Relaxed point defects in LuInO3 (Ibca)

Each is one defect in a periodic cell, named by the atoms that it adds and removes. Nearby atoms may have rearranged, and its site needn't be the most stable one. Unless it was free, the lattice is the bulk crystal's, which may come from another functional.

In in place of one O atom (In17Lu16O47, charge +2, atomic moments summing to 0.8 μB), loosely relaxed in r2SCAN:
80
Lattice="0 -10.2191 0 0 0 10.2824 -10.3251 0 0" pbc="T T T"
In -2.641 -8.029 0.045
In -7.689 -7.335 0.024
Lu -10.308 -5.079 0.016
In -7.72 -2.267 0.007
Lu -10.319 -0.071 0.074
O -6.592 -8.884 0.967
O -3.722 -6.475 0.976
O -8.828 -3.791 0.999
O -1.51 -1.355 1.015
O -4.166 -3.646 1.338
O -6.153 -1.495 1.326
O -1.023 -8.778 1.414
O -9.297 -6.574 1.351
O -3.814 -9.253 1.472
O -6.503 -6.107 1.48
O -1.343 -4.129 1.457
O -8.983 -1.056 1.508
In -0.007 -2.61 2.147
In -5.143 -7.665 2.187
Lu -2.937 -5.12 2.537
Lu -7.365 -0.029 2.528
Lu -8.066 -5.101 2.589
Lu -2.259 -0.018 2.591
In -10.306 -7.657 2.824
In -5.159 -2.567 2.894
O -8.975 -9.264 3.621
O -1.369 -6.156 3.643
O -6.054 -8.809 3.733
O -6.488 -4.12 3.7
O -1.113 -1.64 3.702
O -3.835 -1.004 3.7
O -4.197 -6.571 3.773
O -9.286 -3.532 3.777
O -3.67 -3.774 4.13
O -6.635 -1.354 4.148
O -8.961 -6.443 4.224
O -1.229 -8.885 4.382
Lu -10.193 -0.465 4.867
In -7.452 -7.962 5.005
Lu -0.105 -4.895 5.033
In -2.682 -7.323 5.088
Lu -5.115 -5.068 5.162
In -7.674 -2.899 5.17
In -2.649 -2.243 5.164
Lu -5.162 -0.054 5.177
In -10.02 -7.998 5.856
O -3.684 -8.887 6.095
O -6.56 -6.423 6.112
O -1.518 -3.711 6.176
O -8.756 -1.329 6.191
O -1.021 -6.461 6.373
O -6.15 -3.639 6.514
O -4.138 -1.48 6.517
O -1.244 -0.976 6.521
O -6.5 -9.207 6.622
O -3.794 -6.122 6.604
O -9.017 -4.1 6.564
In -5.132 -7.658 7.395
In -10.316 -2.55 7.426
Lu -7.435 -5.124 7.692
Lu -2.243 -5.107 7.732
Lu -2.856 -0.002 7.682
Lu -8.017 -0.014 7.784
In -5.145 -2.573 8.066
In -0.056 -7.706 8.457
O -3.819 -4.125 8.823
O -6.493 -1.015 8.818
O -4.15 -8.774 8.906
O -6.166 -6.58 8.92
O -8.967 -6.115 8.893
O -1.411 -9.302 9.016
O -0.997 -3.637 8.953
O -9.305 -1.481 8.966
O -6.645 -3.78 9.274
O -3.674 -1.356 9.262
O -8.821 -8.925 9.379
O -1.502 -6.455 9.367
Lu -5.18 -5.108 10.269
In -2.603 -2.88 10.278
Lu -5.128 -0.022 10.261

In in place of one O atom (In17Lu16O47, charge +4, atomic moments summing to 0.7 μB), loosely relaxed in r2SCAN:
80
Lattice="0 -10.2191 0 0 0 10.2824 -10.3251 0 0" pbc="T T T"
In -7.672 -7.399 0.032
O -8.956 -3.696 0.846
O -1.496 -1.376 0.944
O -6.416 -8.916 1.016
O -3.652 -6.613 1.007
O -1.104 -8.79 1.321
O -9.328 -6.579 1.347
O -4.157 -3.722 1.316
O -6.235 -1.551 1.257
O -1.328 -4.157 1.428
O -6.558 -6.084 1.531
O -9.01 -0.991 1.484
In -4.627 -8.243 2.179
In -0.052 -2.548 2.177
Lu -8.251 -4.922 2.376
Lu -2.878 -5.142 2.539
Lu -7.389 -0.047 2.54
Lu -2.161 -0.066 2.568
In -5.166 -2.554 2.785
In -10.314 -7.715 2.859
O -4.175 -0.453 3.108
In -6.36 -6.517 3.648
O -8.963 -9.238 3.699
O -1.313 -6.176 3.679
O -6.455 -4.304 3.727
O -9.34 -3.611 3.749
O -6.193 -8.634 3.779
O -4.215 -6.553 3.791
O -1.107 -1.503 3.776
O -3.641 -3.583 4.048
O -1.437 -8.927 4.137
O -8.622 -6.471 4.081
O -6.58 -1.441 4.096
Lu -10.252 -5.18 5.117
In -7.729 -2.922 5.124
Lu -10.312 -0.077 5.134
Lu -5.147 -0.043 5.106
In -2.498 -7.403 5.171
In -2.438 -2.312 5.236
In -7.888 -8.145 5.311
Lu -4.853 -4.804 5.377
O -6.495 -6.456 5.926
O -3.675 -8.924 6.113
O -1.406 -3.882 6.086
O -8.81 -1.385 6.096
O -4.102 -1.535 6.364
O -0.902 -6.635 6.475
O -6.156 -3.609 6.526
O -6.489 -9.247 6.564
O -9.383 -8.867 6.554
O -3.736 -6.167 6.592
O -8.93 -4.167 6.56
O -1.274 -1.09 6.621
In -5.101 -7.718 7.342
In -10.242 -2.626 7.371
Lu -7.366 -5.166 7.692
Lu -2.166 -5.161 7.705
Lu -8.065 -0.065 7.715
Lu -2.852 -0.051 7.683
In -10.259 -7.691 8.077
In -5.104 -2.616 8.063
O -6.452 -1.058 8.747
O -1.287 -9.242 8.77
O -8.918 -6.164 8.826
O -3.804 -4.2 8.795
O -6.132 -6.66 8.878
O -0.986 -3.665 8.887
O -9.293 -1.496 8.91
O -4.116 -8.829 8.976
O -3.66 -1.408 9.24
O -1.421 -6.475 9.253
O -6.607 -3.845 9.291
O -8.774 -8.93 9.352
In -2.491 -7.99 10.138
Lu -10.323 -5.137 10.205
In -2.563 -2.943 10.243
In -7.749 -2.278 10.198
Lu -10.31 -0.05 10.249
Lu -5.202 -0.143 10.161
Lu -5.151 -5.214 10.277
